Relaxed structures from a DFT study of these cases:
- C on O's site with added F near the interface of amorphous Al2O3 on amorphous InGaZnO4
- C on O's site near the interface of amorphous Al2O3 on amorphous InGaZnO4

They can include metastable forms and reference structures, such as a clean host or a free molecule. Learned potentials proposed many of the starting structures, and made any amorphous part.

A periodic cell (Al52CGa20In20O157Zn20, charge +1, net moment 1 μB), relaxed in HSE06:
270
Lattice="11 0 0 0 11 0 0 0 25.6374" pbc="T T T"
Ga 8.284 3.71 0.287
O 7.596 9.439 0.275
O 0.253 9.895 0.274
In 2.581 3.908 0.495
Zn 6.858 0.196 0.57
Zn 3.586 0.478 0.648
O 5.713 7.18 0.681
Ga 5.683 5.271 1.034
O 9.002 5.287 1.018
In 10.965 6.108 1.067
In 3.559 7.482 1.087
O 1.388 7.686 1.113
In 9.42 9.035 1.12
O 5.872 3.158 1.184
O 3.841 5.359 1.313
O 3.349 9.74 1.546
O 3.085 2.158 1.598
O 9.014 2.643 1.611
Zn 10.927 2.85 1.661
O 0.367 0.929 1.756
Zn 1.487 9.617 1.839
O 5.668 0.213 2.166
O 0.874 4.457 2.168
Ga 5.788 1.986 2.544
O 9.782 7.436 2.516
O 8.863 10.353 2.745
O 6.42 5.476 2.81
Zn 8.549 5.684 2.875
O 4.358 7.721 3.074
Ga 10.433 0.213 3.158
Ga 2.86 1.921 3.38
In 4.386 9.872 3.38
Zn 8.741 2.735 3.509
O 0.536 9.68 3.556
O 1.3 6.71 3.769
O 7.078 1.83 3.882
O 4.608 2.577 3.875
Zn 5.007 4.591 3.921
Ga 1.383 4.838 3.913
Ga 10.913 7.892 3.921
In 6.199 7.303 3.979
O 2.986 0.264 4.101
O 9.181 4.435 4.248
O 1.67 2.917 4.29
O 10.003 1.448 4.404
Zn 3.103 7.061 4.515
In 7.642 10.868 4.529
O 3.241 5.074 4.57
O 6.094 9.38 4.577
O 7.998 6.946 4.905
Zn 1.775 10.069 5.099
O 3.238 8.822 5.286
Ga 5.718 2.24 5.47
Zn 10.995 2.675 5.541
O 6.209 4.051 5.474
O 0.71 4.696 5.749
O 10.723 7.994 5.708
O 5.221 6.717 5.791
In 8.169 5.045 5.899
O 8.948 10.16 5.968
O 6.605 0.818 6.187
In 2.645 3.814 6.202
In 4.903 8.621 6.532
O 4.137 2.3 6.594
Zn 0.263 6.335 6.626
In 8.768 8.185 6.559
O 1.109 10.481 6.884
O 1.367 2.333 7.018
Zn 5.507 5.205 6.974
O 9.651 2.333 7.183
Zn 2.719 0.809 7.274
O 9.358 6.232 7.257
In 10.031 0.162 7.424
O 6.865 8.719 7.616
O 4.288 10.423 7.584
O 1.678 7.149 7.691
O 3.838 4.647 7.836
O 7.267 4.598 7.829
Ga 1.093 8.858 7.899
In 6.404 10.866 8.043
Ga 4.358 2.836 8.44
O 10.293 8.99 8.422
In 7.988 2.632 8.487
In 0.18 2.975 8.638
O 4.386 7.806 8.58
O 8.328 0.327 8.736
O 6.002 1.926 8.705
Zn 3.029 6.31 8.82
Zn 8.655 5.609 8.963
O 3.038 1.633 9.132
Ga 3.897 9.528 9.211
O 2.092 9.594 9.327
O 10.882 0.965 9.389
O 9.434 3.896 9.527
In 6.303 7.836 9.565
O 1.519 4.072 9.727
Zn 1.634 0.293 10.011
O 8.333 7.281 9.977
O 5.57 9.885 9.981
Ga 10.014 8.124 10.062
O 4.501 3.414 10.273
O 0.143 6.834 10.495
O 6.102 6.004 10.596
In 9.271 0.412 10.67
Zn 5.899 1.96 10.677
O 7.886 2.007 10.736
Ga 2.64 2.879 10.668
O 3.363 6.328 10.841
Ga 4.695 4.954 11.335
O 9.777 9.528 11.307
O 1.879 1.41 11.516
In 1.12 5.402 11.51
In 9.143 3.361 11.605
Zn 7.619 6.558 11.81
O 3.31 9.449 11.822
Ga 3.93 7.662 11.994
O 2.721 4.111 12.085
Zn 5.162 10.23 12.14
O 5.259 1.116 12.205
O 5.705 8.178 12.222
O 10.957 3.761 12.288
O 8.271 4.931 12.5
O 9.972 1.224 12.651
Ga 0.827 1.356 12.988
C 5.215 4.13 13.105
O 8.253 7.931 13.138
Ga 9.768 9.017 13.104
O 0.499 8.388 13.438
Ga 2.227 9.259 13.362
Ga 5.751 2.206 13.578
O 3.086 7.457 13.568
O 0.776 5.67 13.66
Zn 3.187 3.627 13.82
Ga 6.635 8.465 13.85
O 7.567 2.558 13.874
O 5.991 4.86 13.913
O 1.453 10.892 13.923
O 6.277 10.245 14.044
Al 0.115 4.115 14.084
Al 7.889 4.369 14.112
O 1.218 2.674 14.22
O 9.467 10.117 14.545
Al 0.649 7.079 14.642
In 9.102 1.248 14.725
O 9.506 3.908 14.823
O 3.061 9.353 15.12
O 7.63 5.741 15.207
O 5.258 1.576 15.309
O 5.744 7.65 15.284
Al 3.547 7.598 15.39
O 4.022 5.849 15.51
Al 6.127 0.024 15.614
Al 5.788 5.751 15.574
O 10.175 7.383 15.573
Al 1.903 10.553 15.68
O 3.111 3.51 15.761
O 1.874 6.922 15.86
O 0.715 4.335 16.041
Al 9.812 9.131 15.99
Al 1.323 2.578 16.09
O 7.745 0.493 16.184
Al 2.437 5.21 16.151
O 2.256 1.121 16.298
O 10.51 1.984 16.263
Al 8.676 6.67 16.252
Al 4.635 2.845 16.441
O 8.194 8.429 16.425
O 0.423 9.803 16.404
O 5.794 4.181 16.611
Al 9.803 3.649 16.679
O 5.516 9.848 16.782
Al 6.489 8.282 16.957
O 8.086 2.956 17.23
O 9.036 5.245 17.267
O 3.927 7.789 17.329
O 6.752 6.459 17.404
Al 7.282 4.53 17.549
O 2.701 10.275 17.692
Al 7.878 1.29 17.767
O 4.286 2.059 17.941
O 2.501 5.277 17.908
Al 4.173 9.426 17.853
O 1.513 2.648 18.05
Al 0.954 9.66 18.114
Al 2.624 1.14 18.154
Al 2.723 6.964 18.36
O 10.342 3.564 18.498
O 6.481 0.642 18.643
O 1.368 8.033 18.604
O 10.204 9.176 18.634
O 9.326 0.909 18.723
Al 1.149 4.375 18.7
O 6.69 8.568 18.735
Al 10.895 1.873 18.77
O 0.86 0.289 18.871
O 0.128 5.814 18.968
Al 9.446 5.121 19.22
Al 7.203 6.865 19.179
O 7.456 4.816 19.313
Al 10.696 7.52 19.33
O 8.944 6.917 19.352
Al 5.121 1.602 19.48
O 4.526 9.439 19.639
Al 9.472 10.4 19.663
Al 6.362 10.049 19.797
O 3.344 0.975 19.873
O 3.472 6.793 19.953
O 1.907 4.271 20.369
O 5.961 6.459 20.389
O 0.457 1.978 20.502
O 5.995 2.874 20.456
O 7.979 10.25 20.493
Al 4.841 7.833 20.742
Al 0.961 0.245 20.762
Al 6.173 4.686 20.788
O 5.563 0.434 20.878
O 9.766 4.747 20.94
O 2.065 9.818 20.87
Al 3.744 10.557 20.93
Al 2.965 5.529 21.069
O 0.097 7.544 21.053
O 10.411 10.464 21.113
Al 1.33 3.05 21.52
O 6.183 8.869 21.453
O 4.383 4.624 21.652
Al 6.605 1.724 21.809
Al 0.048 5.826 21.814
Al 1.67 8.216 21.798
O 3.611 8.252 22.026
O 1.816 6.312 22.15
Al 7.605 9.661 22.115
O 8.277 2.366 22.231
O 7.202 4.881 22.307
Al 8.89 4.223 22.396
O 2.704 2.488 22.538
O 0.998 0.515 22.559
O 0.418 4.001 22.645
O 3.858 10.96 22.737
Al 4.158 3.413 22.926
Al 10.601 10.271 22.892
O 7.003 0.137 22.993
O 9.051 9.091 22.978
O 5.624 2.449 23.116
O 9.777 5.958 23.089
Al 2.471 0.874 23.332
O 0.773 8.905 23.294
Al 4.149 7.917 23.649
Al 6.589 5.763 23.719
O 5.043 6.457 23.651
Al 5.355 10.825 23.675
Al 8.696 1.715 23.843
Al 9.274 7.482 23.758
O 9.986 0.526 24.191
O 9.312 3.533 24.198
O 7.587 7.164 24.207
O 5.38 9.136 24.249
Al 0.099 3.894 24.337
O 4.074 3.489 24.694
O 2.83 8.042 24.771
O 2.134 0.511 24.978
Al 5.714 2.634 25.007
Al 1.047 8.41 25.019
O 5.182 0.811 25.144
O 7.495 1.936 25.147
O 6.681 4.593 25.102
O 1.037 5.092 25.194
O 10.27 7.669 25.217
Al 6.559 8.209 25.208
O 0.554 2.547 25.368
Al 0.431 0.722 25.525

A periodic cell (Al52CGa20In20O157Zn20), relaxed in HSE06:
270
Lattice="11 0 0 0 11 0 0 0 25.6374" pbc="T T T"
Ga 8.269 3.713 0.287
O 7.584 9.442 0.269
O 0.241 9.896 0.277
In 2.566 3.906 0.493
Zn 6.831 0.195 0.556
Zn 3.569 0.471 0.642
O 5.694 7.188 0.672
Ga 5.67 5.28 1.033
O 8.982 5.291 1.024
In 10.949 6.105 1.066
In 3.542 7.486 1.093
O 1.371 7.682 1.104
In 9.405 9.034 1.129
O 5.848 3.154 1.178
O 3.826 5.36 1.304
O 3.328 9.732 1.548
O 3.051 2.153 1.591
O 8.997 2.646 1.611
Zn 10.912 2.847 1.667
O 0.347 0.924 1.758
Zn 1.467 9.605 1.853
O 5.623 0.212 2.133
O 0.855 4.458 2.172
Ga 5.769 1.977 2.538
O 9.771 7.431 2.521
O 6.402 5.484 2.806
O 8.854 10.347 2.75
Zn 8.529 5.681 2.888
O 4.349 7.714 3.078
Ga 10.422 0.207 3.168
Ga 2.834 1.922 3.379
In 4.378 9.866 3.384
Zn 8.716 2.725 3.511
O 0.52 9.669 3.571
O 1.3 6.716 3.752
O 7.06 1.804 3.869
O 4.585 2.564 3.863
Zn 4.984 4.582 3.911
Ga 1.36 4.844 3.924
Ga 10.898 7.875 3.938
In 6.186 7.299 4.009
O 2.961 0.255 4.081
O 1.641 2.917 4.292
O 9.166 4.423 4.252
O 9.984 1.445 4.408
Zn 3.096 7.056 4.527
O 3.221 5.067 4.573
O 6.094 9.381 4.565
In 7.644 10.86 4.556
O 7.989 6.926 4.92
Zn 1.772 10.062 5.107
O 3.244 8.823 5.292
O 6.185 4.043 5.436
Ga 5.689 2.237 5.476
Zn 10.964 2.677 5.565
O 10.701 7.945 5.721
O 0.686 4.719 5.756
O 5.197 6.711 5.807
In 8.181 5.029 5.923
O 8.963 10.143 5.979
O 6.594 0.821 6.191
In 2.613 3.811 6.215
O 4.106 2.287 6.583
In 8.767 8.167 6.591
In 4.87 8.597 6.589
Zn 0.236 6.328 6.715
O 1.139 10.47 6.898
O 1.322 2.354 7.035
Zn 5.484 5.165 6.958
O 9.63 2.328 7.198
Zn 2.704 0.804 7.29
O 9.309 6.221 7.342
In 10.044 0.149 7.445
O 6.87 8.709 7.616
O 1.706 7.147 7.721
O 4.31 10.393 7.651
O 7.236 4.522 7.771
O 3.82 4.626 7.84
Ga 1.146 8.865 7.96
In 6.398 10.858 8.051
O 10.34 9.006 8.439
In 7.968 2.601 8.505
Ga 4.294 2.818 8.463
O 4.407 7.808 8.618
O 8.323 0.297 8.731
O 5.958 1.922 8.706
In 0.137 2.989 8.681
Zn 3.038 6.282 8.891
O 3.003 1.621 9.096
Zn 8.435 5.58 9.053
Ga 3.924 9.508 9.315
O 10.873 0.964 9.381
O 2.116 9.627 9.382
O 9.361 3.888 9.581
In 6.359 7.828 9.564
O 1.461 4.11 9.76
Zn 1.667 0.382 9.982
O 8.417 7.37 10.023
Ga 10.093 8.153 10.097
O 5.624 9.847 10.055
O 4.418 3.4 10.306
O 6.45 5.829 10.288
O 0.352 6.975 10.521
In 9.279 0.391 10.675
Zn 5.826 1.895 10.659
O 7.828 1.935 10.711
Ga 2.598 3.043 10.828
O 3.72 6.233 10.778
Ga 5.078 4.927 11.212
O 9.866 9.546 11.345
O 1.895 1.473 11.511
In 0.847 5.358 11.574
In 8.965 3.297 11.688
Zn 7.729 6.646 11.837
O 3.462 9.317 11.816
Ga 4.055 7.517 12.022
O 5.236 1.099 12.213
O 5.881 7.86 12.226
Zn 5.191 10.226 12.194
O 10.821 3.658 12.319
O 2.425 4.202 12.253
O 8.435 5.051 12.539
O 9.972 1.104 12.636
Ga 0.828 1.332 12.962
C 5.308 4.17 13.022
O 8.364 7.999 13.211
Ga 9.841 9.126 13.168
Ga 2.275 9.171 13.32
Ga 5.795 2.315 13.457
O 3.11 7.382 13.543
O 0.523 8.382 13.51
O 7.669 2.584 13.717
O 0.496 5.679 13.709
Zn 3.502 4.251 13.795
O 1.545 10.847 13.823
O 6.159 4.913 13.885
Ga 6.702 8.398 13.868
O 6.241 10.165 13.992
Al 0.044 4.047 14.104
Al 7.929 4.434 14.109
O 0.916 2.517 14.329
O 9.527 10.179 14.644
In 9.159 1.319 14.74
Al 0.574 7.067 14.715
O 9.463 3.798 14.918
O 3.092 9.309 15.091
O 5.304 1.619 15.205
O 7.703 5.783 15.249
O 5.741 7.617 15.285
O 4.022 5.788 15.425
Al 3.556 7.56 15.367
Al 6.119 0.042 15.534
Al 5.826 5.725 15.488
Al 1.939 10.551 15.586
O 3.069 3.505 15.697
O 1.892 6.874 15.833
O 10.197 7.421 15.751
O 7.719 0.55 16.132
Al 1.34 2.567 16.09
O 0.696 4.323 16.077
Al 9.832 9.173 16.105
Al 2.41 5.164 16.164
O 2.279 1.098 16.268
Al 4.622 2.851 16.345
Al 8.667 6.711 16.355
O 8.168 8.483 16.426
O 0.499 9.811 16.369
O 10.528 1.959 16.52
O 5.795 4.2 16.577
Al 9.81 3.652 16.749
O 5.523 9.861 16.734
Al 6.48 8.289 16.945
O 8.07 2.969 17.293
O 9.041 5.243 17.315
O 3.945 7.771 17.311
O 6.8 6.482 17.424
Al 7.267 4.547 17.556
Al 7.861 1.286 17.745
O 2.753 10.283 17.704
Al 4.208 9.419 17.835
O 4.326 2.062 17.87
O 2.514 5.274 17.913
O 1.567 2.654 18.039
Al 2.663 1.148 18.112
Al 1.016 9.674 18.066
Al 2.733 6.961 18.354
O 10.369 3.583 18.545
O 10.198 9.181 18.521
O 6.476 0.624 18.634
Al 10.886 1.844 18.617
O 1.386 8.047 18.587
O 9.296 0.881 18.706
Al 1.151 4.36 18.703
O 6.661 8.58 18.729
O 0.861 0.276 18.831
O 0.147 5.83 18.972
Al 9.456 5.138 19.216
Al 7.203 6.881 19.19
O 7.438 4.847 19.327
O 8.952 6.949 19.334
Al 10.712 7.535 19.29
Al 5.132 1.62 19.438
O 4.525 9.445 19.639
Al 9.47 10.379 19.618
O 3.374 1.004 19.833
Al 6.357 10.063 19.79
O 3.466 6.799 19.954
O 0.448 1.972 20.431
O 5.989 2.891 20.438
O 1.895 4.272 20.376
O 5.958 6.484 20.406
O 7.986 10.216 20.474
Al 0.938 0.257 20.715
Al 4.828 7.85 20.746
Al 6.171 4.704 20.785
O 5.57 0.452 20.867
O 9.748 4.787 20.938
O 2.071 9.848 20.858
Al 3.744 10.594 20.899
O 0.1 7.577 21.022
Al 2.949 5.532 21.069
O 10.414 10.428 21.07
Al 1.287 3.031 21.491
O 6.163 8.889 21.468
O 4.373 4.633 21.652
Al 6.595 1.745 21.791
Al 0.031 5.856 21.79
Al 1.667 8.237 21.784
O 3.589 8.248 22.028
O 1.792 6.317 22.142
Al 7.6 9.669 22.106
O 8.269 2.377 22.224
O 7.199 4.886 22.31
Al 8.895 4.23 22.394
O 0.968 0.532 22.524
O 2.677 2.492 22.521
O 0.367 3.969 22.63
O 3.846 10.974 22.713
Al 4.135 3.41 22.912
Al 10.593 10.277 22.862
O 7.004 0.148 22.986
O 9.044 9.097 22.968
O 5.609 2.456 23.103
O 9.78 5.979 23.085
Al 2.445 0.873 23.307
O 0.767 8.919 23.286
Al 4.135 7.924 23.65
Al 6.578 5.766 23.718
O 5.035 6.468 23.652
Al 5.344 10.834 23.651
Al 8.674 1.712 23.835
Al 9.263 7.493 23.758
O 9.972 0.526 24.175
O 9.291 3.539 24.203
O 7.577 7.17 24.204
O 5.365 9.148 24.243
Al 0.084 3.881 24.329
O 4.054 3.488 24.682
O 2.816 8.047 24.771
O 2.115 0.506 24.957
Al 5.694 2.637 25
Al 1.033 8.417 25.015
O 5.16 0.815 25.124
O 7.476 1.939 25.142
O 6.664 4.599 25.103
O 1.019 5.082 25.188
O 10.256 7.677 25.217
Al 6.542 8.216 25.201
O 0.532 2.539 25.369
Al 0.416 0.717 25.523

A periodic cell (Al52CGa20In20O157Zn20, charge -1, net moment 1 μB), relaxed in HSE06:
270
Lattice="11 0 0 0 11 0 0 0 25.6374" pbc="T T T"
O 7.592 9.47 0.242
O 0.269 9.908 0.248
Ga 8.3 3.74 0.298
In 2.598 3.948 0.492
Zn 6.857 0.219 0.598
O 5.717 7.192 0.638
Zn 3.611 0.52 0.683
O 8.998 5.316 1.05
Ga 5.701 5.308 1.076
In 10.967 6.124 1.131
In 3.595 7.522 1.067
O 1.399 7.696 1.103
In 9.417 9.072 1.094
O 5.876 3.227 1.173
O 3.848 5.402 1.289
O 3.078 2.207 1.612
O 9.068 2.673 1.608
Zn 10.976 2.871 1.623
O 3.352 9.752 1.556
O 0.406 0.95 1.737
Zn 1.485 9.625 1.824
O 5.621 0.309 2.139
O 0.916 4.455 2.175
Ga 5.818 2.069 2.547
O 9.695 7.493 2.526
O 8.866 10.491 2.607
O 6.411 5.568 2.861
Zn 8.464 5.751 2.905
Ga 10.435 0.278 3.131
O 4.376 7.71 3.074
Ga 2.892 1.991 3.408
In 4.376 9.887 3.403
Zn 8.838 2.795 3.525
O 0.463 9.689 3.499
O 1.151 6.696 3.686
O 7.162 1.917 3.796
O 4.637 2.645 3.874
Ga 1.38 4.843 3.947
Ga 10.81 7.925 3.945
Zn 5.041 4.666 3.999
O 2.962 0.306 4.076
O 9.255 4.51 4.241
O 1.687 2.962 4.342
Zn 2.971 7.089 4.274
In 6.1 7.362 4.291
O 6.168 9.433 4.322
In 7.602 10.902 4.366
O 10.099 1.458 4.477
O 3.237 5.143 4.548
Zn 1.696 10.121 5.002
O 7.943 6.926 5.073
O 3.069 8.799 5.138
Ga 5.713 2.346 5.511
O 6.2 4.144 5.522
Zn 0.1 2.821 5.612
O 10.695 8.04 5.732
O 0.826 4.824 5.827
O 8.902 10.123 5.788
O 6.65 0.887 6.05
In 8.256 5 5.956
O 5.094 6.795 6.076
In 2.763 3.941 6.304
O 4.122 2.245 6.544
Zn 0.321 6.457 6.699
In 8.76 8.203 6.688
O 0.973 10.652 6.733
In 3.946 8.245 6.948
In 9.934 0.439 6.986
Zn 2.753 0.851 7.083
O 1.464 2.469 7.141
O 9.711 2.545 7.089
O 4.214 10.333 7.325
Zn 5.62 5.339 7.351
O 9.445 6.219 7.375
O 1.82 7.569 7.591
O 7.431 4.415 7.782
O 7.043 8.76 7.812
In 6.411 10.786 7.764
O 3.953 4.441 7.932
Ga 0.9 9.168 7.862
O 8.4 0.378 8.442
In 8.026 2.548 8.547
Ga 4.355 2.686 8.528
O 10.177 8.887 8.454
O 6.019 1.887 8.668
In 0.196 3.032 8.738
Zn 8.549 5.496 9.012
O 3.301 1.126 9.065
O 4.208 8.272 9.052
O 10.921 0.97 9.213
O 5.881 6.069 9.222
Ga 3.881 10.162 9.21
O 1.974 9.698 9.34
Zn 2.251 7.526 9.584
O 9.432 3.798 9.654
In 6.296 8.094 9.653
O 5.668 10.363 9.835
Zn 1.612 0.505 9.991
O 1.542 3.937 9.984
Ga 9.952 7.937 10.061
O 8.297 7.064 10.189
Ga 4.673 5.286 10.342
In 9.386 0.204 10.41
O 4.403 3.434 10.352
O 0.435 6.935 10.389
Zn 6.025 1.267 10.567
O 7.937 1.711 10.647
O 3.179 6.381 10.79
Ga 2.742 3.064 11.134
O 9.738 9.355 11.257
O 2.099 1.419 11.584
In 1.04 5.345 11.624
In 9.115 2.986 11.757
O 3.397 9.319 11.859
O 5.432 5.922 11.961
Zn 7.486 6.347 11.981
Ga 4.223 7.472 12.006
O 5.902 8.447 11.988
O 10.149 0.978 12.297
O 5.255 1.168 12.282
O 10.928 3.643 12.332
Zn 5.016 10.292 12.433
O 2.629 4.231 12.527
O 8.191 4.673 12.484
Ga 0.882 1.22 12.927
Ga 9.791 8.965 13.075
O 8.31 7.815 13.205
Ga 2.274 9.07 13.322
Zn 4.16 4.741 13.436
O 3.237 7.324 13.53
O 0.509 8.279 13.453
Ga 5.955 2.138 13.655
O 7.898 2.179 13.677
O 0.436 5.636 13.668
Ga 6.695 8.427 13.809
O 1.522 10.744 13.839
Al 0.048 3.979 14.124
C 5.829 4.002 14.053
Al 7.838 4.134 14.128
O 6.267 10.168 14.104
O 0.724 2.317 14.369
O 9.527 10.068 14.531
Al 0.558 6.99 14.701
In 9.314 1.175 14.856
O 9.435 3.732 14.926
O 7.612 5.658 15.106
O 3.05 9.219 15.115
O 5.732 7.533 15.194
O 5.37 1.47 15.375
O 4.031 5.727 15.45
Al 3.588 7.489 15.356
Al 5.808 5.507 15.457
Al 1.893 10.457 15.593
O 10.151 7.327 15.691
Al 6.211 10.947 15.682
O 3.04 3.38 15.8
O 1.899 6.782 15.773
O 0.683 4.243 15.996
Al 9.78 9.075 16.011
Al 1.381 2.504 16.087
Al 2.441 5.051 16.102
O 7.847 0.38 16.245
Al 8.587 6.597 16.237
O 2.224 0.989 16.299
O 8.13 8.396 16.346
Al 4.604 2.78 16.379
O 0.422 9.739 16.376
O 10.515 1.89 16.59
Al 9.796 3.594 16.742
O 5.734 4.147 16.759
O 5.515 9.753 16.776
Al 6.451 8.182 16.917
O 8.059 2.895 17.293
O 9.014 5.184 17.268
O 3.954 7.693 17.307
O 6.842 6.416 17.39
Al 7.261 4.464 17.601
O 2.72 10.193 17.732
Al 7.889 1.225 17.801
Al 4.181 9.341 17.846
O 4.292 1.959 17.906
O 2.479 5.218 17.87
Al 2.638 1.072 18.134
O 1.55 2.599 18.058
Al 0.971 9.615 18.08
Al 2.718 6.89 18.326
O 10.36 3.55 18.541
O 6.474 0.564 18.64
Al 10.887 1.808 18.633
O 1.37 7.976 18.559
O 10.203 9.133 18.608
Al 1.159 4.31 18.703
O 6.685 8.512 18.715
O 0.852 0.229 18.848
O 9.301 0.868 18.796
O 0.149 5.774 18.99
Al 9.463 5.087 19.226
Al 7.225 6.833 19.173
O 7.471 4.786 19.349
Al 10.71 7.48 19.305
O 8.963 6.883 19.358
Al 5.114 1.55 19.454
O 4.537 9.385 19.639
Al 9.484 10.347 19.667
Al 6.369 9.997 19.779
O 3.343 0.929 19.877
O 3.464 6.756 19.933
O 5.989 2.837 20.44
O 1.92 4.237 20.37
O 5.958 6.426 20.366
O 0.466 1.944 20.453
O 7.986 10.17 20.488
Al 0.962 0.229 20.73
Al 4.842 7.796 20.727
Al 6.173 4.657 20.781
O 5.572 0.393 20.872
O 2.061 9.792 20.865
Al 3.746 10.514 20.924
O 9.764 4.734 20.957
O 0.105 7.528 21.035
Al 2.963 5.501 21.059
O 10.423 10.427 21.112
Al 1.319 3.006 21.496
O 6.184 8.82 21.464
O 4.388 4.604 21.643
Al 6.602 1.698 21.797
Al 0.054 5.808 21.802
Al 1.667 8.198 21.784
O 3.608 8.239 22.005
O 1.821 6.296 22.141
Al 7.597 9.632 22.118
O 8.27 2.359 22.238
O 7.198 4.874 22.306
Al 8.879 4.209 22.397
O 1.004 0.5 22.548
O 2.708 2.468 22.525
O 0.441 3.985 22.636
O 3.861 10.94 22.732
Al 4.157 3.394 22.912
Al 10.608 10.263 22.885
O 7.005 0.124 22.985
O 9.056 9.088 22.985
O 5.628 2.438 23.106
O 9.8 5.957 23.097
Al 2.478 0.86 23.322
O 0.769 8.884 23.287
O 5.046 6.465 23.613
Al 4.157 7.925 23.628
Al 6.59 5.771 23.713
Al 5.357 10.838 23.677
Al 9.29 7.479 23.762
Al 8.702 1.724 23.853
O 9.992 0.532 24.184
O 9.318 3.542 24.194
O 7.594 7.174 24.189
O 5.379 9.145 24.239
Al 0.107 3.916 24.325
O 4.08 3.504 24.678
O 2.839 8.053 24.755
O 2.163 0.523 24.979
Al 5.726 2.665 25.002
Al 1.051 8.403 25.014
O 5.187 0.836 25.136
O 6.701 4.616 25.096
O 7.504 1.958 25.159
O 1.017 5.112 25.213
O 10.269 7.676 25.231
Al 6.57 8.227 25.188
O 0.57 2.554 25.334
Al 0.455 0.733 25.508
